Relaxed point defects in Ca5Al2Si2N8 (Pbcn)

Each is one defect in a periodic cell, named by the atoms that it adds and removes. Nearby atoms may have rearranged, and its site needn't be the most stable one. Unless it was free, the lattice is the bulk crystal's, which may come from another functional.

One Ca vacancy (Al16Ca39N64Si16, charge -1, atomic moments summing to 0.7 μB), relaxed in r2SCAN:
135
Lattice="9.2255 -6.1406 0 9.2255 6.1406 0 0 0 15.4479" pbc="T T T"
N 3.338 -0.127 0.098
N 12.56 -0.069 0.079
N 10.503 2.924 0.078
N 10.509 -3.022 0.15
Ca 1.275 -0.697 1.009
Ca 12.492 -3.883 1.056
Si 9.17 -3.597 1.111
Si 4.689 -0.603 1.089
Si 13.913 -0.559 1.084
Ca 12.539 2.318 1.135
Si 9.151 2.459 1.105
Ca 10.55 -0.747 1.159
N 8.803 -5.236 1.407
N 5.063 -2.229 1.427
N 14.264 -2.192 1.395
N 8.785 0.839 1.45
Ca 6.396 2.009 1.548
Ca 6.455 -4.128 1.583
Ca 7.402 -1.052 1.604
Ca 16.652 -1.044 1.562
N 9.033 -2.622 2.536
N 4.799 0.416 2.499
N 14.014 0.441 2.503
N 9.043 3.508 2.487
N 11.759 -3.914 3.587
N 2.066 -0.835 3.588
N 11.307 -0.843 3.614
Al 3.278 0.543 3.642
N 11.759 2.228 3.593
Al 10.559 3.624 3.633
Al 10.559 -2.522 3.667
Al 12.505 0.547 3.664
Ca 9.242 -5.297 3.846
Ca 13.822 -2.235 3.836
Ca 4.628 -2.219 3.861
Ca 9.216 0.848 3.875
Al 7.883 3.614 4.047
Al 7.884 -2.527 4.081
N 16.384 -0.838 4.116
Al 5.949 0.545 4.06
Al 15.177 0.543 4.063
N 6.677 2.232 4.13
N 6.683 -3.914 4.152
N 7.144 -0.845 4.163
N 9.401 -2.617 5.246
N 4.434 0.446 5.223
N 13.665 0.447 5.238
N 9.396 3.511 5.22
Ca 12.01 -4.118 6.112
Ca 11.051 -1.05 6.138
Ca 1.827 -1.044 6.102
Ca 12.009 2.028 6.12
N 9.653 -5.278 6.317
N 4.182 -2.209 6.327
N 13.407 -2.212 6.324
N 9.658 0.866 6.336
Ca 5.91 -3.855 6.569
Si 9.284 -3.651 6.634
Ca 7.928 -0.781 6.575
Ca 17.147 -0.775 6.561
Si 4.552 -0.576 6.623
Si 13.775 -0.583 6.636
Ca 5.912 2.292 6.564
Si 9.284 2.498 6.627
N 5.911 -0.092 7.635
N 15.133 -0.092 7.646
N 7.927 2.983 7.638
N 7.927 -3.172 7.651
N 10.522 -2.995 7.81
N 3.316 0.087 7.789
N 12.537 0.071 7.813
N 10.522 3.165 7.799
Si 9.167 -2.509 8.828
Si 4.668 0.566 8.813
Si 13.894 0.566 8.822
Si 9.163 3.646 8.816
Ca 12.525 -2.333 8.911
Ca 1.294 0.779 8.854
Ca 10.529 0.777 8.88
Ca 12.529 3.858 8.871
N 8.808 -0.873 9.118
N 5.05 2.191 9.128
N 14.248 2.2 9.126
N 8.786 5.269 9.128
Ca 6.435 -2.044 9.319
Ca 7.401 1.029 9.311
Ca 16.63 1.033 9.339
Ca 6.438 4.106 9.325
N 9.046 -3.513 10.235
N 4.781 -0.483 10.194
N 14.016 -0.459 10.222
N 9.058 2.603 10.205
N 2.112 0.856 11.116
N 11.344 0.858 11.306
N 11.712 3.944 11.345
N 11.758 -2.237 11.364
Al 12.521 -0.555 11.412
Al 3.271 -0.518 11.374
Al 10.544 2.52 11.399
Al 10.566 -3.667 11.469
Ca 9.257 -0.899 11.599
Ca 4.634 2.194 11.627
Ca 13.795 2.239 11.601
Ca 9.32 5.383 11.639
Al 7.881 -3.597 11.792
N 6.654 -2.233 11.842
Al 5.932 -0.549 11.768
Al 15.19 -0.538 11.787
N 7.127 0.842 11.809
Al 7.889 2.522 11.765
N 6.684 3.905 11.832
N 16.393 0.846 11.854
N 9.361 -3.414 12.942
N 4.434 -0.39 12.914
N 9.372 2.553 12.948
N 13.684 -0.43 12.958
Ca 12.006 -2.163 13.855
Ca 11.069 1.043 13.861
Ca 11.922 4.277 13.862
N 9.639 -0.822 14.048
N 13.389 2.231 14.045
N 4.346 2.242 14.116
N 9.561 5.182 14.072
Ca 8.141 -5.306 14.295
Ca 5.901 -2.302 14.301
Ca 7.879 0.76 14.266
Ca 5.975 3.909 14.28
Si 9.292 -2.456 14.382
Si 4.492 0.575 14.361
Si 13.794 0.602 14.358
Si 9.249 3.565 14.359
N 7.928 -2.953 15.385
N 5.901 0.037 15.354
N 15.16 0.124 15.366
N 7.903 3.069 15.377

One Al vacancy (Al15Ca40N64Si16, charge -3), loosely relaxed in r2SCAN:
135
Lattice="9.2255 -6.1406 0 9.2255 6.1406 0 0 0 15.4479" pbc="T T T"
N 7.888 -2.889 0.046
N 10.497 -3.119 0.123
N 3.315 -0.094 0.081
N 12.553 -0.08 0.082
N 10.515 2.998 0.084
Ca 12.506 -3.86 1.084
Si 9.148 -3.606 1.132
Ca 10.528 -0.767 1.134
Ca 1.281 -0.703 1.064
Si 4.669 -0.565 1.092
Si 13.901 -0.573 1.096
Ca 12.529 2.317 1.142
Si 9.156 2.503 1.086
N 8.768 -5.24 1.42
N 5.025 -2.19 1.428
N 14.259 -2.207 1.389
N 8.798 0.877 1.413
Ca 6.422 -4.098 1.603
Ca 7.393 -1.027 1.614
Ca 16.63 -1.029 1.579
Ca 6.428 2.026 1.571
N 9.057 -2.6 2.537
N 13.998 0.446 2.504
N 4.783 0.455 2.501
N 9.039 3.526 2.493
N 11.772 -3.888 3.587
N 2.062 -0.815 3.59
N 11.297 -0.821 3.6
N 11.754 2.248 3.601
Al 10.569 -2.505 3.672
Al 3.266 0.568 3.663
Al 12.494 0.561 3.668
Al 10.555 3.647 3.659
Ca 9.236 -5.287 3.845
Ca 13.807 -2.235 3.847
Ca 4.593 -2.188 3.863
Ca 9.241 0.854 3.857
N 6.669 -3.893 4.128
Al 7.887 -2.511 4.079
N 7.14 -0.828 4.143
N 16.37 -0.828 4.119
Al 5.943 0.561 4.067
Al 15.168 0.556 4.064
N 6.673 2.244 4.13
Al 7.875 3.628 4.057
N 9.417 -2.596 5.221
N 4.428 0.461 5.229
N 13.653 0.458 5.234
N 9.382 3.537 5.232
Ca 12.004 2.032 6.135
N 9.62 -5.265 6.247
Ca 11.994 -4.125 6.184
Ca 11.028 -1.052 6.167
Ca 1.781 -1.018 6.205
N 4.149 -2.186 6.307
N 13.39 -2.207 6.292
N 9.669 0.881 6.286
Ca 5.884 -3.826 6.571
Si 9.267 -3.647 6.597
Ca 7.917 -0.753 6.591
Ca 17.15 -0.759 6.58
Si 4.53 -0.563 6.633
Si 13.762 -0.588 6.625
Ca 5.894 2.3 6.6
Si 9.28 2.494 6.627
N 7.887 -3.116 7.521
N 5.898 -0.074 7.626
N 15.127 -0.106 7.615
N 7.925 2.962 7.65
N 10.495 -3.014 7.797
N 3.297 0.09 7.816
N 12.534 0.065 7.816
N 10.521 3.142 7.799
Si 9.098 -2.51 8.76
Si 4.669 0.56 8.817
Si 13.909 0.578 8.793
Si 9.167 3.638 8.815
Ca 10.53 0.773 8.929
Ca 12.538 3.857 8.885
Ca 12.46 -2.292 8.988
N 8.839 -0.849 9.029
N 5 2.202 9.107
N 14.253 2.215 9.052
N 8.809 5.269 9.093
Ca 10.546 -5.183 9.191
Ca 16.605 1.004 9.338
Ca 6.482 -2.099 9.393
Ca 7.409 0.969 9.417
Ca 6.42 4.078 9.354
N 8.77 -3.456 10.116
N 4.843 -0.473 10.202
N 14.105 -0.379 10.217
N 9.078 2.619 10.223
N 11.971 -2.199 11.348
N 2.072 0.542 11.286
N 11.34 0.807 11.326
N 11.915 3.731 11.337
Al 3.342 -0.696 11.379
Al 12.609 -0.517 11.398
Al 10.593 2.478 11.394
Ca 9.697 -1.419 11.525
Ca 4.414 2.154 11.547
Ca 13.86 2.21 11.601
Ca 9.248 5.291 11.573
Al 7.905 -3.623 11.765
Al 5.979 -0.558 11.797
Al 15.236 -0.53 11.795
Al 7.891 2.528 11.79
N 6.725 3.932 11.847
N 6.584 -2.29 11.869
N 16.44 0.812 11.854
N 7.086 0.893 11.878
N 4.474 -0.487 12.972
N 13.744 -0.392 12.974
N 9.413 2.635 12.95
N 9.185 -3.475 13.079
Ca 10.985 -4.918 13.417
Ca 12.013 -2.027 13.795
Ca 11.056 1.026 13.817
Ca 11.998 4.147 13.843
N 4.162 2.196 14.04
N 9.692 -0.852 14.092
N 13.415 2.226 14.108
N 9.639 5.292 14.064
Ca 7.934 0.728 14.201
Ca 5.913 3.83 14.232
Ca 5.924 -2.287 14.267
Si 4.523 0.563 14.348
Ca 17.17 0.838 14.272
Si 9.234 -2.463 14.415
Si 13.806 0.601 14.384
Si 9.279 3.658 14.35
N 5.905 0.107 15.375
N 15.153 0.104 15.401
N 7.919 3.154 15.356

One Al vacancy (Al15Ca40N64Si16, charge -2, atomic moments summing to 0.7 μB), loosely relaxed in r2SCAN:
135
Lattice="9.2255 -6.1406 0 9.2255 6.1406 0 0 0 15.4479" pbc="T T T"
N 7.89 -2.895 0.038
N 10.497 -3.129 0.115
N 3.317 -0.086 0.069
N 12.546 -0.071 0.081
N 10.518 3.005 0.078
Ca 12.507 -3.854 1.094
Si 9.148 -3.609 1.131
Ca 10.527 -0.772 1.136
Ca 1.282 -0.699 1.08
Si 4.67 -0.566 1.087
Si 13.896 -0.565 1.096
Si 9.159 2.506 1.083
Ca 12.525 2.313 1.15
N 8.766 -5.242 1.423
N 5.02 -2.193 1.417
N 14.26 -2.201 1.381
N 8.802 0.878 1.402
Ca 6.422 -4.096 1.612
Ca 7.395 -1.027 1.615
Ca 16.628 -1.024 1.596
Ca 6.431 2.027 1.578
N 9.058 -2.601 2.533
N 14 0.445 2.506
N 4.782 0.452 2.496
N 9.04 3.525 2.49
N 11.772 -3.892 3.584
N 2.061 -0.818 3.589
N 11.296 -0.823 3.599
N 11.755 2.245 3.6
Al 10.569 -2.508 3.67
Al 3.268 0.564 3.661
Al 12.495 0.558 3.67
Al 10.553 3.641 3.656
Ca 13.809 -2.229 3.85
Ca 9.234 -5.28 3.852
Ca 4.592 -2.191 3.863
Ca 9.241 0.85 3.858
N 6.671 -3.897 4.131
Al 7.889 -2.513 4.078
N 7.141 -0.832 4.144
N 16.369 -0.834 4.121
Al 5.942 0.556 4.065
Al 15.167 0.553 4.067
N 6.671 2.24 4.127
Al 7.877 3.622 4.057
N 9.419 -2.608 5.222
N 4.427 0.457 5.23
N 13.652 0.455 5.235
N 9.384 3.53 5.231
Ca 12.001 2.028 6.128
Ca 11.995 -4.118 6.166
Ca 11.032 -1.054 6.164
Ca 1.792 -1.023 6.169
N 9.624 -5.273 6.272
N 4.148 -2.186 6.323
N 13.397 -2.21 6.303
N 9.67 0.877 6.299
Ca 5.886 -3.828 6.564
Si 9.266 -3.65 6.602
Ca 7.92 -0.757 6.585
Ca 17.147 -0.761 6.566
Si 4.534 -0.561 6.637
Si 13.761 -0.587 6.629
Ca 5.9 2.295 6.583
Si 9.282 2.494 6.628
N 7.888 -3.117 7.532
N 5.903 -0.074 7.631
N 15.123 -0.097 7.62
N 7.925 2.96 7.649
N 10.494 -3.02 7.803
N 3.302 0.099 7.828
N 12.53 0.067 7.817
N 10.52 3.154 7.802
Si 9.105 -2.518 8.773
Si 4.681 0.572 8.817
Si 13.898 0.577 8.8
Si 9.161 3.64 8.812
Ca 10.534 0.772 8.919
Ca 12.544 3.851 8.859
Ca 12.463 -2.317 8.994
Ca 10.494 -5.241 9.07
N 8.841 -0.859 9.055
N 5.026 2.204 9.131
N 14.251 2.212 9.075
N 8.78 5.265 9.102
Ca 16.588 1.02 9.323
Ca 6.422 4.111 9.298
Ca 6.486 -2.094 9.386
Ca 7.42 0.979 9.396
N 8.789 -3.48 10.126
N 4.856 -0.461 10.205
N 14.089 -0.399 10.215
N 9.073 2.622 10.225
N 1.963 0.407 11.263
N 11.397 0.868 11.319
N 11.844 3.823 11.319
N 11.946 -2.212 11.351
Al 3.412 -0.668 11.385
Al 12.601 -0.521 11.397
Al 10.574 2.501 11.39
Ca 9.674 -1.444 11.528
Ca 13.878 2.195 11.601
Ca 4.711 2.261 11.598
Ca 9.107 5.275 11.592
Al 7.905 -3.639 11.768
Al 6.002 -0.559 11.804
Al 15.214 -0.539 11.79
Al 7.898 2.529 11.79
N 6.713 3.923 11.842
N 6.602 -2.284 11.876
N 16.405 0.813 11.857
N 7.053 0.925 11.884
N 9.413 2.644 12.946
N 4.471 -0.465 12.962
N 13.731 -0.408 12.973
N 9.198 -3.503 13.075
Ca 10.986 -4.936 13.474
Ca 12.012 -2.034 13.8
Ca 11.055 1.026 13.821
Ca 11.998 4.152 13.861
N 4.182 2.207 14.029
N 9.687 -0.863 14.065
N 13.408 2.226 14.082
N 9.638 5.3 14.055
Ca 7.938 0.731 14.217
Ca 5.921 -2.293 14.284
Ca 17.164 0.842 14.297
Ca 5.915 3.865 14.296
Si 9.235 -2.473 14.406
Si 4.533 0.576 14.351
Si 13.795 0.601 14.377
Si 9.281 3.665 14.353
N 5.909 0.101 15.368
N 15.144 0.113 15.397
N 7.922 3.158 15.355

One Si vacancy (Al16Ca40N64Si15, charge -4), loosely relaxed in r2SCAN:
135
Lattice="9.2255 -6.1406 0 9.2255 6.1406 0 0 0 15.4479" pbc="T T T"
N 10.535 -3.153 0.052
N 3.307 -0.079 0.082
N 12.556 -0.068 0.08
N 10.525 2.979 0.076
Si 9.174 -3.629 1.064
Ca 10.529 -0.757 1.116
Si 4.662 -0.556 1.104
Si 13.915 -0.561 1.092
Si 9.162 2.496 1.089
Ca 12.528 -3.83 1.182
Ca 1.297 -0.746 1.206
Ca 12.551 2.316 1.172
N 8.794 -5.253 1.374
N 5.047 -2.185 1.39
N 14.281 -2.192 1.384
N 8.793 0.872 1.403
Ca 6.478 -4.077 1.62
Ca 7.389 -1.03 1.595
Ca 16.631 -1.014 1.633
Ca 6.436 2.041 1.629
N 9.053 -2.549 2.396
N 4.759 0.483 2.484
N 14.085 0.486 2.464
N 9.047 3.537 2.464
N 11.449 -0.853 3.378
N 11.711 -3.918 3.519
N 2.14 -0.923 3.515
Al 10.567 -2.452 3.589
Al 12.567 0.549 3.63
N 11.803 2.209 3.584
Al 10.567 3.562 3.636
Al 3.24 0.553 3.695
Ca 4.648 -2.182 3.894
Ca 13.77 -2.24 3.903
Ca 9.25 0.643 3.947
Ca 9.183 -5.25 4.019
N 6.771 -3.921 4.082
Al 7.969 -2.491 4.056
N 7.09 -0.857 4.057
N 16.399 -0.863 4.104
Al 5.92 0.545 4.063
Al 15.224 0.545 4.054
N 6.635 2.236 4.115
Al 7.888 3.576 4.058
N 9.492 -2.371 5.089
N 4.418 0.396 5.218
N 13.709 0.445 5.201
N 9.404 3.392 5.182
Ca 11.284 -3.965 6.081
Ca 1.904 -1.164 6.055
Ca 12.068 2.004 6.137
N 9.755 -5.651 6.247
N 13.397 -2.172 6.329
Ca 11.009 -1.123 6.277
N 4.259 -2.233 6.351
N 9.664 0.817 6.369
Ca 6.092 -3.837 6.571
Ca 7.979 -0.988 6.628
Ca 17.185 -0.81 6.561
Si 13.784 -0.552 6.63
Ca 5.771 2.263 6.566
Si 9.285 2.445 6.631
Si 4.548 -0.576 6.656
N 5.908 -0.063 7.646
N 7.922 2.954 7.63
N 15.131 -0.06 7.659
N 12.556 0.145 7.793
N 10.517 3.132 7.805
N 7.753 -3.085 7.869
N 3.322 0.034 7.852
N 10.647 -2.839 8.062
Ca 10.385 -5.298 8.56
Si 9.131 -2.527 8.774
Si 4.668 0.575 8.828
Si 13.893 0.605 8.827
Si 9.154 3.635 8.803
Ca 12.609 -2.296 8.883
Ca 10.511 0.719 8.876
Ca 12.523 3.86 8.873
N 5.081 2.196 9.148
N 8.75 5.249 9.144
N 8.762 -0.841 9.181
N 14.207 2.217 9.207
Ca 7.408 1.043 9.266
Ca 16.627 1.137 9.27
Ca 6.442 4.144 9.29
Ca 6.422 -1.994 9.354
N 14.005 -0.438 10.228
N 9.056 2.621 10.222
N 9.038 -3.498 10.278
N 4.782 -0.401 10.268
Al 10.574 -3.628 11.346
N 11.304 0.84 11.339
N 11.763 3.911 11.346
N 11.8 -2.246 11.392
Al 12.502 -0.554 11.392
Al 3.272 -0.541 11.396
N 2.075 0.83 11.4
Al 10.56 2.523 11.385
Ca 9.204 -0.908 11.542
Ca 9.27 5.374 11.525
Ca 4.619 2.206 11.574
Ca 13.837 2.211 11.59
Al 7.889 -3.615 11.796
Al 5.951 -0.536 11.807
Al 15.176 -0.54 11.781
Al 7.887 2.535 11.776
N 6.69 -2.215 11.919
N 7.139 0.86 11.891
N 16.356 0.853 11.9
N 6.675 3.913 11.861
N 9.403 -3.524 12.961
N 4.441 -0.459 12.981
N 13.664 -0.432 12.958
N 9.398 2.612 12.956
Ca 12.021 -2.039 13.835
Ca 11.055 1.036 13.829
Ca 1.819 1.055 13.842
Ca 12.005 4.124 13.856
N 9.658 -0.858 14.047
N 9.654 5.269 14.041
N 4.195 2.207 14.055
N 13.406 2.215 14.062
Si 9.286 -2.492 14.336
Ca 5.907 -2.289 14.296
Ca 7.924 0.778 14.276
Ca 17.156 0.78 14.289
Si 9.285 3.644 14.349
Ca 5.917 3.851 14.295
Si 4.55 0.579 14.366
Si 13.786 0.585 14.358
N 7.923 -2.981 15.329
N 15.15 0.086 15.347
N 5.909 0.104 15.375
N 7.925 3.15 15.353

One Si vacancy (Al16Ca40N64Si15, charge -3, atomic moments summing to 0.7 μB), relaxed in r2SCAN:
135
Lattice="9.2255 -6.1406 0 9.2255 6.1406 0 0 0 15.4479" pbc="T T T"
N 10.535 -3.157 0.053
N 3.31 -0.083 0.082
N 12.552 -0.069 0.08
N 10.525 2.978 0.076
Si 9.175 -3.629 1.065
Ca 10.526 -0.761 1.124
Si 4.666 -0.56 1.101
Si 13.91 -0.559 1.093
Si 9.165 2.496 1.092
Ca 12.533 -3.832 1.172
Ca 1.302 -0.756 1.194
Ca 12.547 2.308 1.164
N 8.801 -5.256 1.386
N 5.042 -2.19 1.393
N 14.28 -2.19 1.386
N 8.79 0.872 1.402
Ca 6.467 -4.082 1.616
Ca 7.393 -1.037 1.604
Ca 16.63 -1.023 1.622
Ca 6.436 2.037 1.622
N 9.054 -2.567 2.412
N 4.77 0.468 2.491
N 14.068 0.483 2.472
N 9.053 3.532 2.476
N 11.411 -0.833 3.416
N 11.733 -3.904 3.519
Al 10.569 -2.457 3.608
N 2.102 -0.873 3.564
Al 12.549 0.561 3.637
N 11.799 2.235 3.591
Al 3.254 0.567 3.691
Al 10.565 3.592 3.653
Ca 9.188 -5.214 3.924
Ca 4.645 -2.19 3.886
Ca 13.774 -2.232 3.885
Ca 9.243 0.694 3.924
N 6.769 -3.924 4.091
Al 7.975 -2.501 4.079
N 7.107 -0.861 4.082
N 16.398 -0.85 4.113
Al 5.935 0.543 4.069
Al 15.213 0.551 4.055
N 6.652 2.237 4.115
Al 7.89 3.591 4.057
N 9.505 -2.462 5.118
N 4.421 0.425 5.222
N 13.699 0.448 5.204
N 9.402 3.45 5.205
Ca 11.469 -3.946 6.101
Ca 1.886 -1.112 6.097
Ca 12.047 1.999 6.136
N 9.74 -5.568 6.263
N 4.197 -2.209 6.337
N 13.388 -2.183 6.318
Ca 10.99 -1.112 6.255
N 9.646 0.832 6.357
Ca 6.041 -3.832 6.574
Ca 7.97 -0.989 6.612
Ca 17.124 -0.829 6.566
Si 4.542 -0.563 6.646
Si 13.767 -0.56 6.624
Ca 5.79 2.26 6.567
Si 9.279 2.462 6.629
N 5.901 -0.082 7.643
N 7.917 2.972 7.628
N 15.123 -0.083 7.652
N 7.773 -3.148 7.836
N 3.308 0.059 7.838
N 12.545 0.132 7.791
N 10.516 3.143 7.799
N 10.672 -2.879 8.048
Ca 10.445 -5.267 8.722
Si 9.149 -2.565 8.748
Si 4.668 0.569 8.827
Si 13.887 0.593 8.819
Si 9.158 3.643 8.803
Ca 12.612 -2.285 8.9
Ca 10.509 0.716 8.879
Ca 12.525 3.853 8.884
N 8.764 -0.88 9.133
N 5.083 2.188 9.142
N 8.766 5.263 9.126
N 14.207 2.21 9.179
Ca 6.437 -2.014 9.344
Ca 7.412 1.028 9.267
Ca 16.617 1.116 9.285
Ca 6.445 4.127 9.317
N 14.008 -0.435 10.229
N 9.052 2.625 10.215
N 9.048 -3.513 10.265
N 4.776 -0.424 10.253
N 11.295 0.835 11.332
N 11.758 3.911 11.342
Al 10.574 -3.616 11.356
N 11.806 -2.244 11.394
Al 12.502 -0.551 11.396
Al 3.268 -0.543 11.392
N 2.07 0.833 11.36
Al 10.557 2.521 11.38
Ca 9.199 -0.905 11.533
Ca 9.255 5.347 11.54
Ca 4.617 2.204 11.581
Ca 13.839 2.212 11.584
Al 7.895 -3.618 11.788
Al 5.95 -0.544 11.795
Al 15.176 -0.54 11.785
Al 7.884 2.528 11.773
N 6.69 -2.224 11.903
N 7.143 0.85 11.875
N 16.363 0.849 11.892
N 6.675 3.911 11.859
N 9.407 -3.526 12.957
N 4.44 -0.453 12.97
N 13.667 -0.43 12.959
N 9.395 2.616 12.952
Ca 12.025 -2.036 13.84
Ca 11.052 1.035 13.827
Ca 1.825 1.051 13.838
Ca 12.009 4.12 13.852
N 9.656 -0.864 14.044
N 9.658 5.27 14.045
N 4.198 2.204 14.059
N 13.407 2.214 14.06
Si 9.287 -2.497 14.336
Ca 5.913 -2.291 14.289
Ca 7.924 0.774 14.275
Ca 17.156 0.779 14.285
Ca 5.919 3.852 14.294
Si 4.554 0.575 14.363
Si 13.787 0.585 14.359
Si 9.286 3.643 14.35
N 7.924 -2.989 15.333
N 5.911 0.096 15.374
N 15.149 0.091 15.356
N 7.927 3.154 15.359

One interstitial N atom (Al16Ca40N65Si16, charge +1), loosely relaxed in r2SCAN:
137
Lattice="9.2255 -6.1406 0 9.2255 6.1406 0 0 0 15.4479" pbc="T T T"
N 10.606 3.295 0.042
N 10.501 -3.198 0.084
N 12.532 -0.136 0.069
N 3.326 -0.028 0.068
Si 9.142 -3.681 1.106
Si 4.654 -0.572 1.083
Si 13.879 -0.596 1.094
Si 9.304 2.889 1.056
Ca 12.557 -3.835 1.151
Ca 10.56 -0.937 1.213
Ca 1.372 -0.613 1.209
Ca 12.47 2.253 1.15
N 9.664 1.19 1.322
N 8.755 -5.299 1.414
N 4.968 -2.221 1.377
N 14.282 -2.216 1.411
N 8.595 0.502 1.506
Ca 6.374 -4.162 1.577
Ca 7.247 -1.275 1.643
Ca 16.575 -1 1.648
Ca 6.441 2.017 1.608
N 9.059 -2.694 2.529
N 4.797 0.427 2.499
N 13.977 0.421 2.506
N 9.051 3.632 2.53
N 11.789 -3.909 3.603
N 11.265 -0.85 3.642
N 2.094 -0.833 3.631
N 11.722 2.216 3.61
Al 10.56 -2.551 3.7
Al 12.474 0.531 3.684
Al 3.3 0.552 3.687
Al 10.567 3.638 3.706
Ca 9.2 -5.289 3.891
Ca 4.558 -2.238 3.86
Ca 13.827 -2.224 3.877
Ca 9.249 0.802 4.025
N 6.653 -3.901 4.122
Al 7.895 -2.548 4.087
N 7.19 -0.842 4.13
Al 5.973 0.534 4.06
Al 15.15 0.551 4.081
N 6.724 2.214 4.099
Al 7.878 3.634 4.093
N 16.354 -0.834 4.163
N 13.645 0.45 5.242
N 4.473 0.458 5.237
N 9.391 3.503 5.241
N 9.395 -2.64 5.253
Ca 12.021 -4.12 6.145
Ca 11.052 -1.066 6.174
Ca 1.821 -1.042 6.164
Ca 12.018 2.021 6.166
N 9.652 -5.28 6.345
N 4.177 -2.197 6.326
N 13.409 -2.206 6.337
N 9.654 0.865 6.365
Ca 5.905 -3.835 6.579
Ca 7.923 -0.794 6.615
Ca 17.144 -0.765 6.597
Si 4.56 -0.571 6.636
Si 13.773 -0.575 6.642
Ca 5.917 2.292 6.577
Si 9.284 -3.655 6.655
Si 9.286 2.499 6.659
N 15.128 -0.079 7.649
N 7.924 -3.156 7.657
N 5.916 -0.089 7.653
N 7.927 2.984 7.66
N 10.523 -2.989 7.822
N 3.319 0.098 7.804
N 12.532 0.084 7.817
N 10.526 3.164 7.817
Si 9.165 -2.492 8.827
Si 4.677 0.584 8.817
Si 13.891 0.579 8.821
Si 9.168 3.657 8.826
Ca 12.537 -2.294 8.898
Ca 1.305 0.785 8.883
Ca 10.53 0.781 8.91
Ca 12.541 3.859 8.895
N 8.798 -0.861 9.126
N 5.049 2.213 9.12
N 14.256 2.211 9.121
N 8.79 5.287 9.11
Ca 6.43 -2.023 9.335
Ca 7.406 1.054 9.326
Ca 16.617 1.06 9.32
Ca 6.432 4.126 9.318
N 9.043 -3.503 10.23
N 4.79 -0.429 10.22
N 14.004 -0.438 10.225
N 9.067 2.642 10.231
N 11.752 -2.214 11.328
N 2.074 0.861 11.311
N 11.784 3.925 11.324
Al 10.555 -3.602 11.385
Al 3.278 -0.523 11.381
Al 12.5 -0.539 11.396
N 11.296 0.85 11.353
Al 10.577 2.545 11.399
Ca 9.213 5.344 11.549
Ca 9.24 -0.868 11.59
Ca 4.62 2.237 11.589
Ca 13.838 2.208 11.587
Al 7.878 -3.598 11.786
Al 5.95 -0.525 11.78
Al 15.173 -0.535 11.783
N 16.355 0.868 11.842
Al 7.901 2.549 11.776
N 6.679 -2.209 11.862
N 7.162 0.861 11.855
N 6.698 3.928 11.855
N 4.448 -0.403 12.948
N 9.387 -3.483 12.953
N 13.671 -0.454 12.957
N 9.409 2.63 12.971
Ca 12.006 -2.03 13.844
Ca 1.82 1.061 13.821
Ca 12.065 4.153 13.831
Ca 11.042 1.035 13.86
N 9.588 5.363 13.945
N 9.61 -0.851 14.104
N 4.219 2.239 14.057
N 13.383 2.189 14.068
Ca 7.872 0.776 14.193
Ca 5.904 -2.305 14.27
Ca 17.114 0.798 14.272
Si 9.305 3.743 14.284
Ca 5.927 3.871 14.292
Si 9.261 -2.495 14.376
Si 4.57 0.605 14.355
Si 13.765 0.559 14.362
N 7.903 -3.01 15.384
N 5.923 0.076 15.372
N 15.122 0.083 15.382
N 7.996 3.159 15.385
